Relaxed point defects in Sr2Al2S5 (Cmcm)

Each is one defect in a periodic cell, named by the atoms that it adds and removes. Nearby atoms may have rearranged, and its site needn't be the most stable one. Unless it was free, the lattice is the bulk crystal's, which may come from another functional.

Fe in place of one Al atom (Al15FeS40Sr16, charge -1, atomic moments summing to 3.6 μB), relaxed in r2SCAN:
72
Lattice="-12.6669 0 0 0 13.1793 0 -6.3334 6.5897 -10.8804" pbc="T T T"
Sr -10.591 6.662 -10.865
Sr -16.919 13.257 -10.793
S -17.113 17.755 -10.155
Al -12.722 10.009 -9.983
S -10.731 11.119 -10.003
S -6.233 11.099 -9.98
S -14.639 11.27 -9.994
Al -6.363 16.602 -9.99
S -12.582 17.708 -9.996
S -8.306 17.842 -9.982
Fe -4.784 5.847 -8.17
Al -8.068 6.034 -8.161
S -15.365 6.78 -8.175
S -9.887 7.282 -8.153
S -6.366 7.473 -8.166
S -12.854 8.768 -8.159
Sr -16.652 9.461 -8.169
Sr -8.361 9.777 -8.162
Al -10.922 12.453 -8.174
Al -14.373 12.621 -8.163
S -9.092 13.655 -8.179
S -12.578 13.924 -8.17
S -16.071 13.997 -8.155
S -6.387 15.365 -8.158
Sr -10.468 16.296 -8.161
Sr -14.919 16.716 -8.164
S -12.592 4.53 -6.321
S -8.308 4.661 -6.341
Al -12.714 10.016 -6.341
S -10.728 11.129 -6.338
S -6.243 11.1 -6.34
S -14.639 11.267 -6.333
Al -6.358 16.61 -6.333
S -4.442 4.588 -6.183
Sr -4.251 13.245 -5.52
Sr -14.749 6.539 -5.414
Sr -10.593 6.655 -5.445
Sr -8.401 13.098 -5.443
S -10.698 15.116 -4.558
S -14.571 15.183 -4.563
S -6.444 15.214 -4.55
Al -12.623 3.182 -4.538
S -4.356 8.537 -4.549
S -8.25 8.612 -4.546
S -12.731 8.689 -4.531
Al -6.288 9.78 -4.535
Sr -4.268 3.36 -2.848
S -9.174 12.48 -2.755
Sr -8.559 3.477 -2.74
S -12.585 4.428 -2.721
S -6.37 5.826 -2.718
S -2.841 5.891 -2.719
S -9.895 6.122 -2.688
Al -4.602 7.185 -2.723
Al -8.051 7.293 -2.71
Sr -2.23 10.064 -2.696
S -6.25 11.018 -2.712
S -12.703 12.416 -2.721
S -3.561 12.712 -2.741
Al -10.935 13.774 -2.73
Al -1.717 13.882 -2.718
Sr -10.605 9.951 -2.582
S -10.686 1.937 -0.897
S -1.913 2.022 -0.882
S -6.405 2.088 -0.909
Al -12.612 3.184 -0.902
S -4.364 8.514 -0.886
S -12.788 8.614 -0.891
S -8.235 8.596 -0.866
Al -6.281 9.768 -0.897
Sr -8.415 13.103 -0.054
Sr -2.071 6.482 -0.028

Fe in place of one Al atom (Al15FeS40Sr16, charge +1, atomic moments summing to 3.6 μB), loosely relaxed in r2SCAN:
72
Lattice="-12.6669 0 0 0 13.1793 0 -6.3334 6.5897 -10.8804" pbc="T T T"
Sr -10.563 6.608 -10.833
S -6.276 11.146 -10.053
Al -12.826 9.854 -9.987
S -10.872 10.992 -9.981
S -14.688 11.148 -9.974
Al -6.335 16.644 -9.952
S -16.987 17.773 -9.985
S -8.237 17.914 -9.978
S -12.577 17.67 -9.915
Fe -17.194 5.979 -8.184
Al -8.004 6.081 -8.159
S -15.426 7.309 -8.214
S -9.752 7.426 -8.158
S -6.198 7.448 -8.168
Sr -8.422 10.001 -8.158
Al -11.039 12.377 -8.187
Al -14.419 12.514 -8.16
S -9.137 13.467 -8.199
S -16.209 13.776 -8.159
S -12.666 13.889 -8.18
Sr -10.369 16.232 -8.15
Sr -14.731 16.304 -8.153
S -12.918 8.472 -8.142
Sr -16.934 9.89 -8.14
S -6.453 15.385 -8.134
S -12.604 4.519 -6.383
S -4.319 4.623 -6.355
S -10.868 11.018 -6.376
S -8.245 4.75 -6.331
Al -12.816 9.88 -6.318
S -14.687 11.16 -6.336
Al -6.329 16.678 -6.343
S -6.296 11.178 -6.248
Sr -10.573 6.622 -5.482
Sr -14.766 6.477 -5.373
Sr -8.346 13.276 -5.446
Sr -4.256 13.289 -5.422
Al -12.627 3.198 -4.574
S -10.693 15.142 -4.63
S -14.584 15.202 -4.585
S -12.777 8.576 -4.518
S -8.233 8.622 -4.527
S -4.376 8.557 -4.496
Al -6.297 9.813 -4.455
S -6.347 15.357 -4.53
S -12.582 4.452 -2.767
Sr -10.572 9.926 -2.79
S -12.7 12.41 -2.788
S -9.188 12.478 -2.841
Al -10.946 13.783 -2.803
Sr -8.58 3.493 -2.708
S -6.363 5.824 -2.676
S -2.85 5.893 -2.694
S -9.887 6.132 -2.733
Al -4.61 7.196 -2.681
Al -8.037 7.293 -2.697
Sr -2.235 10.084 -2.716
S -3.554 12.716 -2.708
Al -1.706 13.881 -2.738
Sr -4.236 3.348 -2.617
S -6.259 11.045 -2.621
S -10.7 1.917 -0.957
Al -12.61 3.184 -0.962
S -6.449 1.961 -0.906
S -1.894 2.013 -0.894
S -12.688 8.731 -0.884
S -4.345 8.518 -0.831
S -8.242 8.595 -0.837
Al -6.274 9.754 -0.841
Sr -8.408 12.981 -0.152
Sr -2.008 6.605 -0.069
Sr -10.579 6.675 -0.014

Fe in place of one Al atom (Al15FeS40Sr16, charge -3, atomic moments summing to 2.3 μB), loosely relaxed in r2SCAN:
72
Lattice="-12.6669 0 0 0 13.1793 0 -6.3334 6.5897 -10.8804" pbc="T T T"
Sr -14.823 19.742 -10.872
Sr -10.563 6.654 -10.818
Sr -16.956 13.296 -10.785
S -16.991 17.643 -10.236
S -8.432 17.672 -10.091
Al -12.698 9.956 -9.954
S -10.722 11.105 -9.996
S -6.269 11.134 -9.994
S -14.609 11.216 -9.974
S -12.639 17.726 -9.994
Al -6.333 16.745 -9.734
Fe -5.139 5.619 -8.2
Al -7.681 5.803 -8.174
S -15.641 6.789 -8.179
S -9.662 7.027 -8.153
S -6.313 7.65 -8.205
Sr -16.753 9.474 -8.174
Sr -8.372 9.638 -8.16
Al -10.92 12.45 -8.176
Al -14.347 12.573 -8.16
S -9.142 13.715 -8.188
S -12.582 13.905 -8.169
S -16.032 13.953 -8.155
Sr -10.482 16.395 -8.155
Sr -14.993 16.758 -8.154
S -12.747 8.649 -8.141
S -6.337 15.184 -8.144
Al -6.331 16.714 -6.537
S -12.647 4.567 -6.316
Al -12.688 9.977 -6.347
S -10.714 11.127 -6.343
S -6.284 11.137 -6.319
S -14.612 11.219 -6.345
S -8.408 4.5 -6.243
S -4.356 4.504 -6.122
Sr -14.822 6.614 -5.485
Sr -10.564 6.659 -5.488
Sr -8.385 13.169 -5.47
Sr -4.287 13.279 -5.528
S -14.575 15.147 -4.576
S -10.772 15.105 -4.596
S -6.42 15.225 -4.629
Al -12.666 3.207 -4.546
S -8.264 8.623 -4.536
S -4.36 8.607 -4.505
S -12.71 8.698 -4.514
Al -6.31 9.807 -4.521
Sr -4.288 3.412 -3.023
Sr -8.515 3.463 -2.97
S -6.37 5.835 -2.757
S -9.172 12.538 -2.762
S -12.635 4.443 -2.729
S -2.84 5.946 -2.727
S -9.897 6.083 -2.692
Al -4.614 7.213 -2.726
Al -8.073 7.28 -2.723
S -6.298 11.032 -2.688
S -12.704 12.438 -2.688
S -3.564 12.683 -2.737
Al -10.944 13.809 -2.74
Al -1.74 13.88 -2.71
Sr -10.632 10.01 -2.387
Sr -2.183 10.06 -2.429
S -10.687 2 -0.942
S -1.932 2.039 -0.892
S -6.385 2.088 -0.908
Al -12.631 3.206 -0.905
S -8.237 8.544 -0.857
S -4.438 8.485 -0.853
Al -6.324 9.776 -0.884
S -12.764 8.636 -0.777
Sr -2.051 6.536 -0.015

Fe in place of one Al atom (Al15FeS40Sr16, charge -2, atomic moments summing to 3 μB), loosely relaxed in r2SCAN:
72
Lattice="-12.6669 0 0 0 13.1793 0 -6.3334 6.5897 -10.8804" pbc="T T T"
Sr -10.57 6.665 -10.83
Sr -16.917 13.223 -10.804
S -17.113 17.733 -10.169
S -8.353 17.736 -10.06
Al -12.683 9.98 -9.969
S -10.714 11.137 -9.996
S -6.262 11.116 -9.977
S -14.6 11.235 -9.983
S -12.624 17.722 -9.998
Al -6.366 16.611 -9.949
Fe -5.058 5.821 -8.172
Al -7.746 5.863 -8.169
S -15.517 6.819 -8.181
S -9.678 7.089 -8.164
S -12.713 8.701 -8.152
Sr -16.678 9.491 -8.18
Sr -8.401 9.71 -8.155
Al -10.913 12.486 -8.175
Al -14.345 12.602 -8.166
S -9.11 13.723 -8.183
S -12.579 13.937 -8.171
S -16.052 13.963 -8.163
Sr -10.47 16.385 -8.159
Sr -15.022 16.777 -8.158
S -6.31 7.68 -8.146
S -6.335 15.321 -8.148
S -14.608 11.235 -6.351
Al -6.356 16.633 -6.366
S -12.628 4.556 -6.313
S -8.351 4.564 -6.272
Al -12.679 9.999 -6.349
S -6.278 11.131 -6.331
S -10.712 11.156 -6.342
S -4.434 4.572 -6.157
Sr -14.785 6.598 -5.465
Sr -10.567 6.671 -5.497
Sr -8.407 13.13 -5.457
Sr -4.252 13.226 -5.522
S -10.734 15.115 -4.563
S -14.575 15.164 -4.566
S -6.409 15.187 -4.571
Al -12.646 3.2 -4.538
S -8.263 8.625 -4.543
S -4.358 8.587 -4.529
S -12.707 8.705 -4.521
Al -6.304 9.801 -4.535
Sr -4.266 3.395 -2.943
Sr -8.53 3.467 -2.85
S -12.619 4.432 -2.714
S -6.371 5.834 -2.744
S -2.84 5.934 -2.735
S -9.896 6.093 -2.711
Al -4.613 7.208 -2.733
Al -8.067 7.286 -2.725
S -6.281 11.024 -2.701
S -12.702 12.422 -2.7
S -9.176 12.514 -2.749
S -3.56 12.684 -2.734
Al -10.944 13.794 -2.723
Al -1.73 13.874 -2.713
Sr -2.204 10.054 -2.565
Sr -10.607 9.979 -2.498
S -10.686 1.976 -0.911
S -1.924 2.024 -0.888
S -6.381 2.093 -0.913
Al -12.629 3.194 -0.893
S -4.402 8.503 -0.875
S -12.75 8.575 -0.861
S -8.245 8.568 -0.867
Al -6.308 9.773 -0.891
Sr -2.074 6.49 -0.019
Sr -8.453 13.142 -0.012

Fe in place of one Al atom (Al15FeS40Sr16, atomic moments summing to 4.4 μB), relaxed in r2SCAN:
72
Lattice="-12.6669 0 0 0 13.1793 0 -6.3334 6.5897 -10.8804" pbc="T T T"
Sr -10.6 6.623 -10.851
Sr -16.924 13.208 -10.861
S -17.053 17.716 -10.059
Al -12.723 9.954 -9.954
S -10.764 11.132 -10.021
S -6.27 11.094 -9.979
S -14.636 11.211 -9.992
Al -6.363 16.571 -9.955
S -12.612 17.681 -9.966
S -8.278 17.827 -9.985
Fe -17.299 5.881 -8.193
Al -8.032 6.004 -8.165
S -15.467 7.087 -8.215
S -9.815 7.28 -8.167
S -6.296 7.411 -8.185
Sr -8.429 9.833 -8.15
Al -10.958 12.479 -8.197
Al -14.389 12.561 -8.167
S -9.124 13.67 -8.211
S -16.163 13.839 -8.165
S -12.64 13.94 -8.19
Sr -14.789 16.41 -8.154
S -12.751 8.701 -8.129
Sr -16.808 9.73 -8.135
S -6.388 15.344 -8.12
Sr -10.451 16.311 -8.142
S -12.627 4.54 -6.33
S -4.372 4.589 -6.297
S -8.274 4.68 -6.323
Al -12.702 10.002 -6.341
S -6.286 11.133 -6.309
S -14.628 11.242 -6.32
S -10.749 11.18 -6.344
Al -6.346 16.624 -6.326
Sr -10.598 6.66 -5.476
Sr -8.405 13.189 -5.466
Sr -4.258 13.253 -5.459
Sr -14.752 6.58 -5.447
S -10.712 15.15 -4.577
Al -12.645 3.207 -4.528
S -8.256 8.618 -4.548
S -4.375 8.563 -4.548
S -12.715 8.684 -4.527
Al -6.306 9.801 -4.503
S -14.592 15.198 -4.548
S -6.384 15.277 -4.526
S -2.845 5.913 -2.757
S -9.178 12.497 -2.79
Al -10.947 13.783 -2.764
Sr -4.243 3.356 -2.697
Sr -8.553 3.469 -2.713
S -12.603 4.437 -2.699
S -6.363 5.821 -2.729
S -9.887 6.104 -2.73
Al -4.613 7.201 -2.73
Al -8.047 7.281 -2.721
Sr -10.571 9.943 -2.669
Sr -2.216 10.058 -2.703
S -6.273 11.034 -2.677
S -12.7 12.408 -2.745
S -3.555 12.688 -2.718
Al -1.717 13.867 -2.717
S -10.7 1.92 -0.918
S -6.405 2.044 -0.883
S -1.916 1.999 -0.872
Al -12.622 3.165 -0.902
S -4.367 8.515 -0.882
S -12.737 8.636 -0.875
S -8.25 8.577 -0.864
Al -6.293 9.754 -0.886
Sr -2.075 6.499 -0.058
Sr -8.422 13.077 -0.087
